Relaxed surfaces of HgMg15Ta8N24 (P1)

Miller indices refer to the conventional cell with roughly a = 7.9 Å, b = 10.1 Å, c = 7.9 Å, alpha = 90.0°, beta = 97.0°, gamma = 90.0°. A slab's termination, or an adsorbate's site, needn't be the most stable one. Unless it was free, the lattice is the bulk crystal's, which may come from another functional.

A (010) slab (2 Hg, 30 Mg, 48 N and 16 Ta atoms), relaxed in r2SCAN with the first 48 atoms held:
96
Lattice="7.9729 0 0 0.8882 7.9281 0 0 0 33.6619" pbc="T T F"
Mg 4.695 0.637 12.518
Mg 1.495 1.345 12.532
Mg 1.137 4.608 12.518
Mg 5.928 5.308 12.49
N 7.042 7.044 12.648
N 2.605 3.095 12.652
N 7.246 3.687 12.652
N 3.724 7.645 12.663
N 0.132 1.112 14.132
N 5.06 1.895 14.237
Ta 6.906 2.678 14.231
Ta 3.678 3.316 14.209
N 4.647 5.045 14.164
N 1.54 5.874 14.223
Ta 3.405 6.583 14.211
Ta 8.103 7.274 14.215
N 2.666 3.276 15.825
N 7.217 3.712 15.809
N 7.081 7.05 15.81
N 3.887 7.461 15.835
Mg 5.876 5.349 15.941
Mg 4.746 0.63 15.957
Mg 1.099 4.662 15.956
Hg 1.572 1.344 16.071
Mg 6.843 2.676 17.591
Mg 3.694 3.34 17.617
Mg 3.369 6.544 17.622
Mg 8.099 7.271 17.604
N 5.004 1.699 17.731
N 4.845 5.056 17.746
N 1.484 5.673 17.75
N 0.247 1.113 17.859
Ta 4.683 0.679 19.307
Ta 1.429 1.334 19.342
N 2.388 3.092 19.315
N 7.273 3.891 19.329
Ta 1.149 4.646 19.319
Ta 5.874 5.297 19.324
N 6.816 7.06 19.316
N 3.716 7.848 19.31
N 0.398 1.118 20.914
N 5.023 1.7 20.881
N 4.804 5.081 20.883
N 1.483 5.669 20.891
Mg 6.887 2.626 21.034
Mg 3.682 3.334 21.025
Mg 3.342 6.599 21.03
Mg 8.117 7.301 21.027
N 0.365 1.132 7.642
N 5.032 1.741 7.645
N 4.798 5.095 7.633
N 1.49 5.705 7.645
Mg 6.875 2.502 7.668
Mg 3.834 3.349 7.666
Mg 3.334 6.465 7.666
Mg 8.266 7.312 7.668
Ta 4.702 0.679 9.163
Ta 1.457 1.342 9.161
N 2.424 3.104 9.162
N 7.275 3.875 9.165
Ta 1.158 4.644 9.163
Ta 5.885 5.306 9.155
N 6.855 7.066 9.163
N 3.735 7.84 9.162
N 4.835 5.086 10.737
N 0.42 1.118 10.751
N 5.036 1.689 10.755
N 1.492 5.654 10.754
Mg 6.903 2.616 10.901
Mg 3.705 3.336 10.896
Mg 3.353 6.592 10.897
Mg 8.142 7.301 10.899
Mg 4.671 0.649 22.648
Mg 1.111 4.59 22.635
Mg 5.936 5.307 22.615
Mg 1.45 1.362 22.693
N 2.605 3.097 22.8
N 7.225 3.662 22.796
N 7.03 7.065 22.78
N 3.692 7.657 22.824
N 0.142 1.117 24.343
N 4.613 5.062 24.277
N 1.536 5.851 24.33
Ta 8.122 7.28 24.345
N 4.987 1.887 24.426
Ta 6.873 2.653 24.396
Ta 3.627 3.346 24.382
Ta 3.375 6.589 24.364
Mg 4.811 0.425 25.895
N 7.121 3.744 25.899
Mg 0.928 4.625 25.913
Mg 5.929 5.347 25.884
N 7.104 6.965 25.902
N 2.512 3.4 25.954
N 3.898 7.396 26.032
Hg 2.137 1.373 26.166

A (010) slab (2 Hg, 30 Mg, 48 N and 16 Ta atoms), relaxed in r2SCAN with the first 48 atoms held:
96
Lattice="7.9729 0 0 0.8882 7.9281 0 0 0 33.5839" pbc="T T F"
Mg 6.857 2.67 12.55
Mg 3.708 3.333 12.577
Mg 3.383 6.537 12.581
Mg 8.113 7.264 12.564
N 5.018 1.693 12.69
N 4.859 5.049 12.705
N 1.498 5.666 12.709
N 0.261 1.107 12.818
Ta 4.697 0.672 14.267
Ta 1.444 1.328 14.302
N 2.402 3.086 14.275
N 7.287 3.885 14.288
Ta 1.163 4.639 14.279
Ta 5.888 5.291 14.284
N 6.83 7.053 14.276
N 3.731 7.841 14.269
N 5.038 1.694 15.841
N 4.818 5.074 15.842
N 0.412 1.111 15.874
N 1.497 5.663 15.85
Mg 6.902 2.619 15.993
Mg 3.697 3.327 15.984
Mg 3.356 6.592 15.989
Mg 8.131 7.294 15.986
Mg 4.695 0.637 17.619
Mg 1.495 1.345 17.632
Mg 1.137 4.608 17.619
Mg 5.928 5.308 17.591
N 7.042 7.044 17.749
N 2.605 3.095 17.752
N 7.246 3.687 17.753
N 3.724 7.645 17.764
N 0.132 1.112 19.232
N 5.06 1.895 19.337
Ta 6.906 2.678 19.331
Ta 3.678 3.316 19.309
N 4.647 5.045 19.264
N 1.54 5.874 19.323
Ta 3.405 6.583 19.311
Ta 8.103 7.274 19.315
N 2.666 3.276 20.925
N 7.217 3.712 20.91
N 7.081 7.05 20.91
N 3.887 7.461 20.935
Mg 5.876 5.349 21.042
Mg 4.746 0.63 21.058
Mg 1.099 4.662 21.056
Hg 1.572 1.344 21.171
N 2.568 3.1 7.648
N 7.243 3.714 7.64
Mg 6.061 5.314 7.622
N 7.006 7.054 7.641
Mg 4.672 0.506 7.685
Mg 1.62 1.352 7.673
Mg 1.112 4.472 7.679
N 3.716 7.685 7.665
N 0.144 1.114 9.064
Ta 3.683 3.32 9.146
N 4.663 5.051 9.094
Ta 3.401 6.58 9.15
N 5.053 1.879 9.185
Ta 6.904 2.674 9.169
N 1.533 5.856 9.162
Ta 8.106 7.275 9.152
N 2.688 3.288 10.785
N 7.219 3.695 10.768
N 7.102 7.049 10.772
N 3.889 7.443 10.794
Mg 4.753 0.616 10.928
Mg 1.101 4.655 10.924
Mg 5.889 5.347 10.903
Hg 1.602 1.351 11.039
Mg 6.841 2.678 22.681
Mg 3.702 3.347 22.704
Mg 3.367 6.541 22.711
Mg 8.108 7.279 22.691
N 5 1.693 22.826
N 1.478 5.665 22.849
N 4.86 5.065 22.856
N 0.261 1.124 22.977
Ta 4.679 0.685 24.42
N 2.406 3.108 24.437
N 7.264 3.886 24.45
Ta 1.144 4.654 24.438
N 6.835 7.076 24.435
N 3.708 7.841 24.43
Ta 1.436 1.349 24.478
Ta 5.877 5.312 24.452
N 5.02 1.747 25.935
Mg 6.866 2.504 25.935
Mg 3.823 3.354 25.929
Mg 3.317 6.473 25.94
Mg 8.251 7.328 25.928
N 0.374 1.144 26.014
N 4.777 5.103 25.966
N 1.472 5.718 25.955
